Relaxed structures: amorphous Zn73Sn22In5 oxide

A learned potential made each cell by melting and quenching, and DFT then relaxed it at 0 K.

A cell of the glass, with its volume free (In2O56Sn10Zn33), relaxed in r2SCAN+rVV10:
101
Lattice="10.881 0 0 0 10.881 0 0 0 10.881" pbc="T T T"
O 2.597 0.625 0.07
O 10.409 7.982 0.13
O 8.582 10.61 0.145
O 5.469 7.337 0.174
Sn 8.596 8.608 0.387
Zn 1.191 1.809 0.541
O 5.134 1.925 0.491
Zn 4.155 3.639 0.477
O 2.173 6.143 0.484
Zn 6.885 2.681 0.635
O 10.553 5.202 0.699
Sn 6.623 5.713 0.715
Sn 3.516 7.552 0.723
O 1.995 9.024 0.795
O 2.307 3.518 1.117
Zn 5.455 0.165 1.223
O 7.837 7.149 1.55
O 7.712 4.176 1.668
O 10.638 1.519 1.751
O 4.955 5.487 1.881
Zn 0.447 8.478 2.033
Sn 9.083 0.371 2.078
O 7.218 1.086 2.132
Sn 1.418 5.105 2.127
Zn 9.426 6.135 2.122
O 9.459 9.309 2.253
Zn 2.888 9.919 2.37
O 3.966 8.194 2.518
O 0.338 6.7 2.837
O 4.542 10.847 2.882
Zn 4.433 4.152 3.13
O 0.198 4.097 3.354
Zn 0.232 2.26 3.526
Zn 4.678 6.685 3.498
Zn 7.736 4.082 3.621
O 2.934 5.37 3.556
O 1.483 9.354 3.571
Zn 6.345 1.391 3.819
O 4.77 2.581 4.04
O 8.773 5.716 3.976
O 9.585 0.75 4.122
Zn 5.312 9.576 4.222
Zn 3.507 1.12 4.263
O 1.634 1.347 4.442
O 6.019 5.048 4.434
Zn 0.253 10.511 4.42
Zn 10.591 5.64 4.557
O 5.821 7.794 4.643
Zn 7.372 6.615 4.869
O 7.391 2.693 4.991
O 6.506 0.034 5.275
Zn 2.398 8.999 5.381
Zn 2.651 5.659 5.488
O 3.873 10.379 5.457
Sn 5.673 3.602 5.813
In 8.406 0.797 5.977
O 0.818 5.706 6.004
O 3.226 7.462 6.153
O 1.009 10.13 6.207
Zn 1.503 1.055 6.391
O 4.007 4.604 6.505
Zn 5.226 7.372 6.491
O 4.645 2.033 6.639
O 7.487 6.885 6.787
O 9.116 9.874 6.822
Sn 5.106 0.113 6.983
O 9.314 2.107 7.312
O 1.284 2.673 7.32
Zn 7.828 8.67 7.343
Zn 3.149 3.066 7.388
Zn 0.486 4.501 7.399
O 5.788 9.133 7.474
O 6.652 4.134 7.561
Zn 10.777 9.536 7.695
O 6.794 0.83 7.991
Zn 7.993 5.664 8.139
Zn 2.809 7.125 8.059
Zn 7.649 2.617 8.207
O 4.931 6.708 8.33
O 3.541 0.106 8.384
Zn 10.735 1.728 8.531
O 9.947 5.117 8.597
O 1.171 8.323 8.637
Zn 5.041 4.781 8.667
O 1.805 5.523 8.703
O 0.435 10.875 9.066
O 3.618 3.268 9.276
Sn 5.568 8.427 9.378
O 7.653 8.498 9.436
Zn 7.361 0.09 9.63
O 3.53 8.445 9.707
Sn 2.091 9.957 9.725
Zn 4.074 1.354 9.808
In 0.411 6.634 9.805
Zn 1.948 4.037 9.937
O 0.268 2.955 10.029
O 8.232 2.544 10.1
O 8.035 5.608 10.113
Sn 9.446 4.102 10.352
O 5.69 10.202 10.408
O 5.684 4.378 10.457

A cell of the glass, with its volume free (In2O56Sn10Zn33), relaxed in r2SCAN+rVV10:
101
Lattice="10.74 0 0 0 10.74 0 0 0 10.74" pbc="T T T"
In 2.609 2.565 0.048
O 0.64 1.769 0.151
Zn 1.46 5.952 0.307
Sn 7.454 10.614 0.26
Zn 6.604 7.679 0.485
O 1.303 9.36 0.472
O 5.049 6.542 0.559
O 6.954 4.028 0.753
Sn 8.596 5.368 0.778
O 10.36 6.475 0.812
In 10.481 0.067 0.976
Zn 10.706 3.251 1.09
O 5.846 0.728 1.19
O 8.665 1.103 1.352
O 3.739 3.737 1.448
O 3.186 0.935 1.502
Zn 5.434 4.861 1.523
O 7.183 9.2 1.856
O 7.501 6.547 2.005
Zn 3.914 7.164 2.033
Sn 2.431 9.889 2.049
O 9.208 3.924 2.074
O 2.135 6.252 2.12
Zn 7.699 2.579 2.171
O 4.176 9.026 2.206
Zn 4.645 2.128 2.327
O 10.021 8.785 2.419
Zn 0.375 7.089 2.599
Zn 5.689 10.129 2.733
O 0.974 3.717 2.799
O 0.822 0.301 2.925
Sn 2.84 4.569 3.173
O 4.614 5.633 3.183
Sn 8.25 8.031 3.179
O 6.222 2.616 3.356
O 1.698 8.63 3.525
Zn 1.459 1.969 3.698
Zn 10.058 4.45 3.763
O 3.304 2.664 3.915
O 9.565 6.482 3.915
Sn 0.032 9.561 4.266
O 8.743 9.75 4.352
O 5.456 10.571 4.603
Zn 5.445 6.676 4.653
O 6.941 8.017 4.751
O 2.111 5.342 4.908
Zn 6.691 3.458 4.999
O 3.955 7.838 4.96
Zn 4.463 1.603 5.073
O 8.758 3.866 5.101
Zn 2.124 7.272 5.107
O 0.626 2.444 5.389
Zn 8.302 5.843 5.447
O 6.403 5.296 5.567
O 2.938 0.411 5.785
O 0.438 8.043 5.771
Sn 7.308 9.983 5.765
O 0.008 10.708 5.874
Zn 9.436 2.246 5.959
Sn 4.076 9.51 5.971
O 7.802 1.178 6.122
Zn 1.492 4.029 6.138
O 5.302 2.615 6.439
Sn 1.308 1.114 6.924
Zn 10.627 6.709 7.125
O 5.726 9.85 7.071
O 8.698 6.535 7.208
Zn 10.498 9.288 7.281
Zn 5.765 5.248 7.379
O 8.503 9.469 7.423
Zn 6.764 1.984 7.549
O 3.163 8.581 7.501
O 2.19 2.767 7.596
O 0.536 4.978 7.576
O 10.189 1.866 7.834
Zn 4.108 2.912 7.959
O 7.026 3.896 8.202
O 5.822 7.054 8.231
O 4.044 4.864 8.281
Zn 7.599 7.911 8.314
O 1.126 10.471 8.377
Zn 9.085 0.386 8.515
Zn 8.458 5.181 8.509
Zn 2.189 5.265 8.52
O 0.232 7.956 8.712
Zn 5.08 8.861 8.672
Zn 0.075 3.374 8.917
Sn 2.059 8.854 9.216
O 7.438 1.199 9.333
Zn 4.472 6.349 9.517
O 4.191 1.981 9.631
O 2.525 6.883 9.706
Zn 7.397 3.032 9.938
O 6.645 9.135 9.901
O 9.245 4.079 9.975
O 8.159 6.736 10.01
O 3.799 9.467 9.992
O 1.428 4.205 10.189
O 9.283 9.893 10.242
Zn 9.793 7.944 10.272
Zn 4.456 0.358 10.604

A cell of the glass, with its volume free (In2O55Sn10Zn32), relaxed in r2SCAN+rVV10:
99
Lattice="10.7357 0 0 0 10.7357 0 0 0 10.7357" pbc="T T T"
O 6.559 7.539 0.205
Zn 10.012 4.502 0.25
Zn 6.573 3.543 0.501
O 3.542 8.876 0.502
O 6.194 10.227 0.512
O 0.238 2.648 0.617
O 1.135 5.328 0.701
Zn 2.255 7.054 0.693
Sn 2.047 3.467 0.793
O 8.425 3.536 0.879
O 4.138 6.39 0.884
In 8.481 7.332 1.247
O 0.938 9.818 1.336
Sn 2.742 10.594 1.281
O 9.01 0.807 1.368
Zn 5.167 8.327 1.375
O 2.945 1.808 1.681
O 5.447 4.031 2.027
In 7.526 10.27 2.156
Sn 9.433 2.588 2.326
Sn 4.086 5.399 2.558
Zn 10.417 10.477 2.599
O 2.508 4.138 2.713
O 2.435 6.864 2.699
O 10.168 4.423 2.794
Zn 0.952 5.601 2.845
O 7.831 6.233 2.841
O 9.162 8.954 2.784
O 3.531 10.016 3.046
O 6.118 8.595 3.051
O 10.597 1.419 3.465
Zn 3.05 2.379 3.623
Zn 2.449 8.448 3.641
Zn 6.294 3.537 3.69
O 8.154 3.023 3.843
O 6.86 0.496 3.857
Zn 5.241 10.156 4.076
O 4.686 6.219 4.246
Sn 9.012 5.174 4.314
O 10.727 6.512 4.327
Sn 6.584 7.065 4.376
Zn 9.847 8.356 4.538
O 4.576 3.22 4.601
O 7.008 5.021 4.918
O 1.406 9.178 4.975
O 2.233 1.61 5.138
Zn 7.842 1.538 5.169
Zn 0.364 1.969 5.256
O 8.414 7.093 5.256
Zn 2.65 10.548 5.643
O 10.301 4.113 5.669
Zn 4.12 4.848 5.666
O 4.611 0.019 5.818
O 5.822 8.163 5.921
Zn 0.688 5.788 6.03
Zn 4.684 1.952 6.11
O 9.436 1.612 6.318
O 9.657 9.291 6.32
O 2.372 4.993 6.486
O 6.633 2.246 6.625
Zn 6.867 4.205 6.686
Zn 0.77 8.716 6.783
Zn 5.899 9.854 6.949
Zn 8.809 7.63 7.081
O 5.23 5.061 7.242
Zn 5.475 6.972 7.39
O 10.73 7.04 7.375
Zn 9.381 0.036 7.513
Sn 9.825 3.337 7.547
O 0.941 2.237 7.609
O 8.454 4.813 7.585
O 2.232 9.75 7.601
O 3.82 2.574 7.71
Sn 2.221 3.733 8.023
O 7.481 10.447 8.145
O 7.322 7.532 8.327
Zn 7.154 1.702 8.444
Zn 1.56 0.668 8.535
O 0.423 4.51 8.712
O 4.034 7.149 8.715
Zn 5.018 3.656 8.833
O 5.116 9.68 8.821
O 8.881 2.351 8.992
O 10.554 0.002 9.143
Zn 7.887 5.742 9.175
Zn 0.29 6.427 9.193
Sn 3.213 8.9 9.173
Sn 7.049 9.102 9.672
O 6.298 4.829 9.783
O 5.914 2.176 9.873
O 3.095 3.838 9.884
O 1.402 7.948 9.871
O 2.927 0.276 9.966
Zn 4.926 0.606 10
Zn 5.164 6.296 10.046
Zn 9.739 1.337 10.354
O 9.366 6.235 10.382
Zn 10.717 9.262 10.396
O 8.81 9.021 10.718

A cell of the glass, with its volume free (In2O56Sn10Zn33), relaxed in r2SCAN+rVV10:
101
Lattice="10.7495 0 0 0 10.7495 0 0 0 10.7495" pbc="T T T"
Sn 1.477 8.136 0.128
O 6.762 7.853 0.207
Zn 1.356 1.295 0.276
Zn 9.388 3.298 0.314
Zn 3.824 5.585 0.526
O 10.133 7.789 0.489
O 8.249 10.219 0.616
O 1.214 10.017 0.694
O 2.004 6.308 0.803
O 0.158 4.143 1.117
Zn 4.562 9.771 1.152
Zn 9.379 0.866 1.561
O 7.973 5.887 1.742
O 4.587 2.615 1.844
O 8.282 2.636 1.82
O 4.992 5.792 1.992
Zn 6.418 7.128 1.958
O 1.736 1.635 2.164
Zn 6.418 2.225 2.217
Zn 0.766 5.527 2.158
Zn 9.405 7.243 2.22
Zn 7.454 9.702 2.309
O 5.553 8.752 2.6
O 3.588 10.536 2.645
Sn 1.459 10.367 2.693
Zn 8.195 4.289 2.811
O 1.927 8.433 2.889
O 10.255 0.019 3.097
O 6.884 0.61 3.144
Sn 3.423 1.745 3.283
O 8.238 8.274 3.427
Zn 3.837 8.268 3.459
O 10.726 6.475 3.566
Sn 4.605 4.95 3.693
O 6.29 3.667 3.825
O 3.159 3.628 4.099
Zn 5.548 10.313 4.203
O 3.34 6.449 4.285
Zn 1.517 7.312 4.414
Zn 7.189 7.019 4.485
O 1.915 0.492 4.627
O 8.396 5.273 4.55
O 4.526 1.162 4.861
Zn 7.628 1.352 4.882
O 9.288 2.319 4.993
In 10.661 0.789 5.132
O 5.738 5.869 5.126
Zn 10.012 5.946 5.337
O 4.42 8.983 5.258
Zn 8.645 9.063 5.287
O 7.193 10.354 5.537
Sn 7.034 4.304 5.672
O 10.374 9.587 5.805
Zn 2.553 3.909 5.893
O 0.778 4.673 5.984
Zn 3.195 10.345 5.985
Zn 4.018 7.19 6.192
O 7.518 7.75 6.235
O 1.896 7.671 6.286
O 6.696 2.456 6.443
Zn 10.198 3.275 6.521
Zn 4.888 1.733 6.7
O 10.264 6.901 7.039
In 6.158 9.397 7.044
O 8.619 4.215 7.147
O 0.156 1.64 7.284
O 3.378 2.868 7.29
O 3.259 5.5 7.257
Sn 0.529 8.884 7.45
O 4.646 0.019 7.542
O 6.171 4.806 7.536
Sn 1.327 6.053 7.52
O 2.014 10.254 7.589
Zn 6.85 6.703 7.726
O 5.123 7.692 7.771
Zn 1.968 1.538 7.962
Sn 7.312 3.13 8.42
Sn 4.363 4.389 8.568
Zn 9.43 5.452 8.597
O 0.467 4.746 8.767
Zn 9.877 0.816 8.854
O 8.039 1.393 8.879
O 1.36 7.62 8.918
O 7.139 9.443 8.871
O 10.022 9.595 8.873
O 8.238 6.814 9.1
O 5.485 2.833 9.218
Zn 3.66 10.359 9.202
O 2.714 1.293 9.72
Zn 5.175 7.818 9.728
O 8.2 4.224 9.868
O 5.223 5.772 9.884
Zn 6.884 0.294 9.958
Sn 8.573 8.614 10.038
O 3.18 4.039 10.194
Zn 1.328 4.396 10.429
O 3.539 8.718 10.477
O 10.268 1.591 10.634
Zn 7.208 5.785 10.589
O 5.146 0.329 10.656
Zn 4.249 2.134 10.692

A cell of the glass, with its volume free (In2O56Sn10Zn33), relaxed in r2SCAN+rVV10:
101
Lattice="10.6387 0 0 0 10.6387 0 0 0 10.6387" pbc="T T T"
O 7.562 1.344 0.086
O 6.105 6.181 0.233
O 4.825 1.013 0.317
Sn 2.813 1.092 0.343
O 9.621 7.228 0.443
O 7.345 9.057 0.356
O 8.238 4.43 0.463
O 10.564 2.315 1.065
Zn 1.718 4.152 1.069
O 9.785 10 1.117
O 3.299 5.323 1.585
Zn 0.442 6.699 1.589
O 1.943 7.834 1.552
Sn 6.383 1.579 1.675
O 5.77 3.485 1.678
O 2.733 2.592 1.775
Zn 9.485 3.665 1.828
Sn 8.727 8.455 1.781
Sn 6.871 5.158 1.864
O 2.543 10.498 1.867
Zn 9.848 0.924 2.205
O 0.287 4.927 2.249
O 7.732 6.844 2.502
Zn 4.043 3.899 2.669
O 4.765 8.19 2.806
Zn 4.185 9.991 2.762
O 8.088 1.578 2.894
Zn 3.209 6.89 2.895
Zn 1.16 9.23 2.873
O 5.517 0.677 3.191
O 8.253 4.332 3.218
Zn 2.07 1.413 3.262
O 10.129 7.903 3.336
O 7.588 9.213 3.356
O 0.383 0.284 3.629
O 5.702 5.731 3.577
Zn 0.865 4.316 3.938
Zn 8.993 6.008 4.022
Sn 6.333 7.682 3.96
Zn 7.364 0.268 4.249
O 2.442 5.523 4.217
O 2.299 8.322 4.251
Zn 8.076 2.895 4.507
O 4.497 3.47 4.492
O 3.291 0.404 4.564
O 1.597 2.742 4.696
Zn 9.236 8.604 5.019
O 10.375 5.375 5.237
Zn 0.396 1.276 5.275
Zn 5.813 4.741 5.252
O 7.825 7.066 5.275
Sn 4.597 1.657 5.368
O 6.61 1.767 5.395
In 1.263 6.913 5.36
Zn 3.571 9.263 5.352
Zn 2.828 4.211 5.675
O 5.462 8.552 5.676
O 9.402 2.194 5.834
O 8.244 10.023 5.89
O 7.563 4.208 6.185
O 10.628 8.214 6.5
O 2.517 6.019 6.844
O 4.932 0.294 6.86
O 3.653 2.772 6.868
In 9.681 4.104 6.864
O 5.365 5.655 7.007
Zn 7.33 6.12 7.013
O 0.859 0.552 7.107
Zn 7.208 2.411 7.144
O 2.912 8.814 7.144
Sn 6.604 9.67 7.064
Zn 9.369 0.689 7.332
O 1.046 3.884 7.44
Zn 4.061 7.077 7.45
Zn 1.971 2.133 7.653
Sn 1.072 9.287 7.946
O 7.54 0.56 8.089
Zn 4.731 4.035 8.065
O 9.11 5.843 8.12
Zn 9.323 7.783 8.124
O 7.234 7.899 8.119
Zn 3.831 10.147 8.272
O 9.264 2.739 8.56
Sn 1.657 5.447 8.581
O 6.141 2.913 8.712
O 9.812 9.632 8.667
O 1.223 7.441 9.014
O 5.568 9.691 8.952
O 3.379 4.715 9.253
Zn 6.016 1.003 9.377
O 4.182 7.467 9.517
O 1.929 2.139 9.591
O 2.388 10.052 9.572
Zn 0.074 2.737 9.826
Zn 7.774 3.122 9.776
Sn 6.129 7.977 9.9
O 0.579 4.776 10.143
Zn 9.375 5.651 10.058
Zn 8.699 10.391 10.146
Zn 2.463 8.223 10.429
Zn 4.223 5.723 10.631
